Relaxed crystal structures

Sr2AlS3 (P2/c), relaxed in r2SCAN:
{"group": "P2/c", "cell": {"a": 9.742, "b": 4.421, "c": 7.13, "beta": 90.02}, "sites": [["Sr", "4g", 0.32, 0.2204, 0.412], ["Al", "2e", 0, 0.6087, 0.25], ["S", "2f", 0.5, 0.7335, 0.25], ["S", "4g", 0.1454, 0.3074, 0.0703]]}

Sr2AlS3 (C2/m), relaxed in r2SCAN:
{"group": "C2/m", "cell": {"a": 7.037, "b": 12.044, "c": 8.052, "beta": 107.93}, "sites": [["Sr", "4g", 0, 0.3366, 0], ["Sr", "4h", 0, 0.1771, 0.5], ["Al", "4i", 0.0606, 0, 0.1602], ["S", "4i", 0.7834, 0, 0.2569], ["S", "8j", 0.2382, 0.1628, 0.2483]]}

Sr2AlS3 (C2), relaxed in r2SCAN:
{"group": "C2", "cell": {"a": 8.056, "b": 12.279, "c": 6.888, "beta": 106.54}, "sites": [["Sr", "2a", 0, 0.6739, 0], ["Sr", "2b", 0, 0.167, 0.5], ["Sr", "2b", 0, 0.8376, 0.5], ["Sr", "2b", 0, 0.4864, 0.5], ["Al", "4c", 0.1611, -0.0032, 0.052], ["S", "4c", 0.2508, 0.0044, 0.7636], ["S", "4c", 0.27, 0.1472, 0.2578], ["S", "4c", 0.2475, 0.8389, 0.2482]]}

Sr2AlS3 (P-1), relaxed in r2SCAN:
{"group": "P-1", "cell": {"a": 8.512, "b": 8.615, "c": 9.189, "alpha": 98.36, "beta": 97.11, "gamma": 90.17}, "sites": [["Sr", "2i", 0.3403, 0.3716, 0.3397], ["Sr", "2i", 0.8563, 0.3575, 0.3119], ["Sr", "2i", 0.3572, 0.8294, 0.3397], ["Sr", "2i", 0.8443, 0.8364, 0.3076], ["Al", "2i", 0.1357, 0.0229, 0.0736], ["Al", "2i", 0.5261, 0.1283, 0.07], ["S", "2i", 0.2772, 0.2363, 0.0257], ["S", "2i", 0.2554, 0.7784, 1.0138], ["S", "2i", 0.112, 0.0832, 0.3264], ["S", "2i", 0.592, 0.1122, 0.3214], ["S", "2i", 0.0971, 0.6136, 0.36], ["S", "2i", 0.6063, 0.5984, 0.3384]]}

Sr2AlS3 (P21), relaxed in r2SCAN:
{"group": "P2_1", "cell": {"a": 8.57, "b": 6.076, "c": 36.551, "beta": 87.76}, "sites": [["Sr", "2a", 0.472, 0.36, 0.1713], ["Sr", "2a", 0.9651, 0.3756, 0.1813], ["Sr", "2a", 0.1677, 0.8636, 0.2366], ["Sr", "2a", 0.6559, 0.8646, 0.2386], ["Sr", "2a", 0.4127, 0.3631, 0.2959], ["Sr", "2a", 0.9124, 0.3629, 0.2953], ["Sr", "2a", 0.1471, 0.863, 0.354], ["Sr", "2a", 0.6493, 0.8628, 0.3542], ["Sr", "2a", 0.3899, 0.3629, 0.4124], ["Sr", "2a", 0.8902, 0.3629, 0.4125], ["Sr", "2a", 0.1299, 0.8629, 0.4708], ["Sr", "2a", 0.6295, 0.8629, 0.4708], ["Al", "2a", 0.1597, -0.0588, 0.0238], ["Al", "2a", 0.8546, -0.061, 0.0296], ["Al", "2a", 0.1629, 0.4648, 0.0674], ["Al", "2a", 0.8628, 0.4464, 0.0731], ["Al", "2a", 0.2137, -0.0686, 0.1201], ["Al", "2a", 0.9097, -0.0718, 0.1225], ["S", "2a", 0.2771, 0.2794, 0.0178], ["S", "2a", 0.7307, 0.2748, 0.028], ["S", "2a", 0.3154, 0.779, 0.0664], ["S", "2a", 0.7392, 0.7749, 0.0817], ["S", "2a", 0.2348, 0.3093, 0.121], ["S", "2a", 0.7692, 0.2592, 0.1237], ["S", "2a", 0.3747, 0.8547, 0.1694], ["S", "2a", 0.9023, 0.8546, 0.1847], ["S", "2a", 0.185, 0.3613, 0.2385], ["S", "2a", 0.673, 0.3639, 0.2365], ["S", "2a", 0.4054, 0.8629, 0.296], ["S", "2a", 0.9049, 0.8629, 0.2952], ["S", "2a", 0.1498, 0.363, 0.3541], ["S", "2a", 0.6516, 0.3628, 0.3541], ["S", "2a", 0.389, 0.8629, 0.4123], ["S", "2a", 0.8892, 0.8629, 0.4125], ["S", "2a", 0.1302, 0.3629, 0.4709], ["S", "2a", 0.6299, 0.3629, 0.4708]]}

Sr2AlS3 (P2/c), relaxed in r2SCAN:
{"group": "P2/c", "cell": {"a": 9.512, "b": 35.089, "c": 6.077, "beta": 107.7}, "sites": [["Sr", "4g", 0.1772, 0.2009, 0.6228], ["Sr", "2f", 0.5, 0.1913, 0.25], ["Sr", "4g", 0.1707, 0.2842, 0.0972], ["Sr", "2f", 0.5, 0.7134, 0.25], ["Sr", "4g", 0.1659, 0.3711, 0.5862], ["Sr", "2f", 0.5, 0.3706, 0.25], ["Sr", "4g", 0.167, 0.4569, 0.0848], ["Sr", "2f", 0.5, 0.5427, 0.25], ["Al", "4g", 0.1435, 0.0278, 0.3], ["Al", "4g", 0.1423, 0.0766, 0.7898], ["Al", "4g", 0.1386, 0.1248, 0.2855], ["S", "4g", 0.2559, 0.0238, 0.6892], ["S", "4g", 0.2681, 0.0777, 0.1783], ["S", "4g", 0.2644, 0.1238, 0.6683], ["S", "4g", 0.1684, 0.1896, 0.1255], ["S", "2f", 0.5, 0.7934, 0.25], ["S", "4g", 0.1606, 0.2855, 0.5908], ["S", "2f", 0.5, 0.2838, 0.25], ["S", "4g", 0.1675, 0.3703, 0.0873], ["S", "2f", 0.5, 0.6278, 0.25], ["S", "4g", 0.1661, 0.4571, 0.5844], ["S", "2f", 0.5, 0.4569, 0.25]]}

Sr2AlS3 (Cm), relaxed in r2SCAN:
{"group": "Cm", "cell": {"a": 6.035, "b": 18.063, "c": 30.02, "beta": 96.97}, "sites": [["Al", "2a", 0.333, 0, 0.0445], ["Al", "4b", 0.3347, 0.2004, 0.0396], ["Al", "4b", 0.3357, 0.3997, 0.0432], ["Al", "2a", 0.2842, 0, 0.9573], ["Al", "4b", 0.2831, 0.199, 0.9527], ["Al", "4b", 0.2814, 0.4011, 0.9563], ["S", "2a", 0.0152, 0, 0.0798], ["S", "4b", 0.0224, 0.2013, 0.0761], ["S", "4b", 0.0167, 0.3982, 0.0778], ["S", "2a", -0.0737, 0, 0.9205], ["S", "4b", -0.0796, 0.1981, 0.9188], ["S", "4b", -0.0741, 0.4023, 0.9201], ["Sr", "2a", -0.0552, 0, 0.1977], ["Sr", "4b", -0.0561, 0.3335, 0.1979], ["S", "2a", 0.4434, 0, 0.1962], ["S", "4b", 0.4419, 0.3335, 0.1967], ["Sr", "2a", 0.5039, 0, 0.2972], ["Sr", "4b", 0.5037, 0.3333, 0.2975], ["S", "2a", 0.0042, 0, 0.2975], ["S", "4b", 0.0038, 0.3333, 0.2977], ["Sr", "2a", 0.0651, 0, 0.3988], ["Sr", "4b", 0.0652, 0.3332, 0.3993], ["S", "2a", 0.565, 0, 0.3987], ["S", "4b", 0.5653, 0.3333, 0.3993], ["Sr", "2a", 0.6259, 0, 0.4996], ["Sr", "4b", 0.6267, 0.3332, 0.501], ["S", "2a", 0.126, 0, 0.4998], ["S", "4b", 0.1267, 0.3333, 0.5011], ["Sr", "2a", 0.187, 0, 0.6009], ["Sr", "4b", 0.1881, 0.3322, 0.6028], ["S", "2a", 0.6866, 0, 0.6002], ["S", "4b", 0.6883, 0.3328, 0.603], ["Sr", "2a", 0.7451, 0, 0.6971], ["Sr", "4b", 0.7509, 0.3375, 0.7068], ["S", "2a", 0.2466, 0, 0.6996], ["S", "4b", 0.2506, 0.3359, 0.7062], ["Sr", "4b", 0.3106, 0.3247, 0.8052], ["S", "4b", 0.8107, 0.3307, 0.8067]]}

Sr2AlS3 (P-31m), relaxed in r2SCAN:
{"group": "P-31m", "cell": {"a": 6.869, "c": 7.752}, "sites": [["Sr", "2c", "1/3", "2/3", 0], ["Sr", "2d", "1/3", "2/3", 0.5], ["Al", "2e", 0, 0, 0.1648], ["S", "6k", 0.3234, 0, 0.2529]]}

Sr2AlS3 (P2), relaxed in r2SCAN:
{"group": "P2", "cell": {"a": 7.533, "b": 36.174, "c": 7.411, "beta": 109.07}, "sites": [["Al", "2e", 0.0747, 0, 0.1709], ["Al", "2e", 0.6771, 0.0517, 0.053], ["Al", "2e", 0.077, 0.1013, 0.174], ["Al", "2e", 0.6756, 0.1512, 0.0458], ["Al", "2e", 0.0779, 0.1958, 0.1739], ["Al", "2e", 0.673, 0.2471, 0.0677], ["S", "2e", 0.806, 0.0033, 0.2591], ["S", "2e", 0.2721, 0.0504, 0.2499], ["S", "2e", 0.8049, 0.1017, 0.253], ["S", "2e", 0.2899, 0.1488, 0.27], ["S", "2e", 0.8158, 0.1986, 0.2671], ["S", "2e", 0.2388, 0.2502, 0.2082], ["S", "2e", 0.7493, 0.3023, 0.2378], ["S", "2e", 0.2563, 0.3624, 0.259], ["S", "2e", 0.7521, 0.4193, 0.2501], ["S", "2e", 0.2498, 0.479, 0.2495], ["S", "2e", 0.7499, 0.537, 0.25], ["S", "2e", 0.25, 0.596, 0.25], ["S", "2e", 0.75, 0.6544, 0.25], ["S", "2e", 0.2501, 0.7132, 0.2499], ["S", "2e", 0.7504, 0.7716, 0.2503], ["S", "2e", 0.2494, 0.8306, 0.2509], ["S", "2e", 0.7428, 0.8886, 0.2437], ["S", "2e", 0.2462, 0.9465, 0.2609], ["Sr", "1a", 0, 0.3097, 0], ["Sr", "1d", 0.5, 0.2987, 0.5], ["Sr", "1c", 0.5, 0.3611, 0], ["Sr", "1b", 0, 0.3594, 0.5], ["Sr", "1a", 0, 0.4208, 0], ["Sr", "1d", 0.5, 0.4204, 0.5], ["Sr", "1c", 0.5, 0.4783, 0], ["Sr", "1b", 0, 0.4782, 0.5], ["Sr", "1a", 0, 0.5375, 0], ["Sr", "1d", 0.5, 0.5374, 0.5], ["Sr", "1c", 0.5, 0.5957, 0], ["Sr", "1b", 0, 0.5957, 0.5], ["Sr", "1a", 0, 0.6546, 0], ["Sr", "1d", 0.5, 0.6546, 0.5], ["Sr", "1c", 0.5, 0.713, 0], ["Sr", "1b", 0, 0.713, 0.5], ["Sr", "1a", 0, 0.7719, 0], ["Sr", "1d", 0.5, 0.7719, 0.5], ["Sr", "1c", 0.5, 0.8303, 0], ["Sr", "1b", 0, 0.8299, 0.5], ["Sr", "1a", 0, 0.8895, 0], ["Sr", "1d", 0.5, 0.8895, 0.5], ["Sr", "1c", 0.5, 0.9522, 0], ["Sr", "1b", 0, 0.942, 0.5]]}

Sr2AlS3 (P2/c), relaxed in r2SCAN:
{"group": "P2/c", "cell": {"a": 7.836, "b": 12.024, "c": 7.04, "beta": 107.78}, "sites": [["Al", "4g", 0.1676, 0.0696, 0.3224], ["S", "4g", 0.2769, 0.0726, 0.0469], ["S", "4g", 0.2465, 0.2364, 0.4892], ["S", "4g", 0.2476, 0.4151, 0.9923], ["Sr", "2e", 0, 0.7773, 0.25], ["Sr", "2f", 0.5, 0.2523, 0.25], ["Sr", "2e", 0, 0.4119, 0.25], ["Sr", "2f", 0.5, 0.5945, 0.25]]}

Sr2AlS3 (P21), relaxed in r2SCAN:
{"group": "P2_1", "cell": {"a": 8.575, "b": 6.066, "c": 24.45, "beta": 87.71}, "sites": [["Sr", "2a", 0.4579, 0.36, 0.1814], ["Sr", "2a", 0.9479, 0.3777, 0.1983], ["Sr", "2a", 0.1491, 0.8649, 0.2812], ["Sr", "2a", 0.636, 0.8656, 0.2834], ["Sr", "2a", 0.3942, 0.3644, 0.3693], ["Sr", "2a", 0.893, 0.364, 0.3684], ["Sr", "2a", 0.1271, 0.8642, 0.4562], ["Sr", "2a", 0.6297, 0.864, 0.4568], ["Al", "2a", 0.1517, 0.4596, 0.0259], ["Al", "2a", 0.8475, 0.4461, 0.0335], ["Al", "2a", 0.1992, 0.9255, 0.108], ["Al", "2a", 0.8962, 0.9269, 0.1104], ["S", "2a", 0.3059, 0.7735, 0.0288], ["S", "2a", 0.7273, 0.7761, 0.0483], ["S", "2a", 0.2167, 0.3056, 0.1072], ["S", "2a", 0.7589, 0.2613, 0.1106], ["S", "2a", 0.3604, 0.8548, 0.1816], ["S", "2a", 0.8842, 0.8577, 0.2034], ["S", "2a", 0.1662, 0.3625, 0.2838], ["S", "2a", 0.6543, 0.3652, 0.2801], ["S", "2a", 0.3864, 0.8641, 0.3697], ["S", "2a", 0.8851, 0.864, 0.3683], ["S", "2a", 0.1309, 0.3642, 0.4563], ["S", "2a", 0.6328, 0.364, 0.4566]]}

Sr2AlS3 (Pc), relaxed in r2SCAN:
{"group": "Pc", "cell": {"a": 7.345, "b": 26.047, "c": 7.363, "beta": 109.8}, "sites": [["Sr", "2a", 0, 0.0329, 0], ["Sr", "2a", 0.0049, 0.1297, 0.5013], ["Sr", "2a", 0.11, 0.2904, 0.391], ["Sr", "2a", 0.2206, 0.4447, 0.2761], ["Sr", "2a", 0.4993, 0.1293, 0.9964], ["Sr", "2a", 0.5005, 0.0415, 0.501], ["Sr", "2a", 0.6102, 0.2903, 0.8901], ["Sr", "2a", 0.723, 0.4541, 0.7881], ["Al", "2a", 0.0802, 0.3482, 0.9186], ["Al", "2a", 0.1367, 0.2367, 0.865], ["Al", "2a", 0.2293, 0.4196, 0.7765], ["Al", "2a", 0.9901, 0.1671, 0.0117], ["S", "2a", 0.2273, 0.1173, 0.2277], ["S", "2a", 0.257, 0.045, 0.7521], ["S", "2a", 0.3162, 0.2112, 0.6846], ["S", "2a", 0.3198, 0.2928, 0.0999], ["S", "2a", 0.3972, 0.375, 0.6132], ["S", "2a", 0.4507, 0.4701, 0.0034], ["S", "2a", 0.7437, 0.0456, 0.249], ["S", "2a", 0.7747, 0.1176, 0.7726], ["S", "2a", 0.8186, 0.2059, 0.1826], ["S", "2a", 0.8953, 0.3689, 0.0997], ["S", "2a", 0.902, 0.2927, 0.6804], ["S", "2a", 0.993, 0.4682, 0.5579]]}
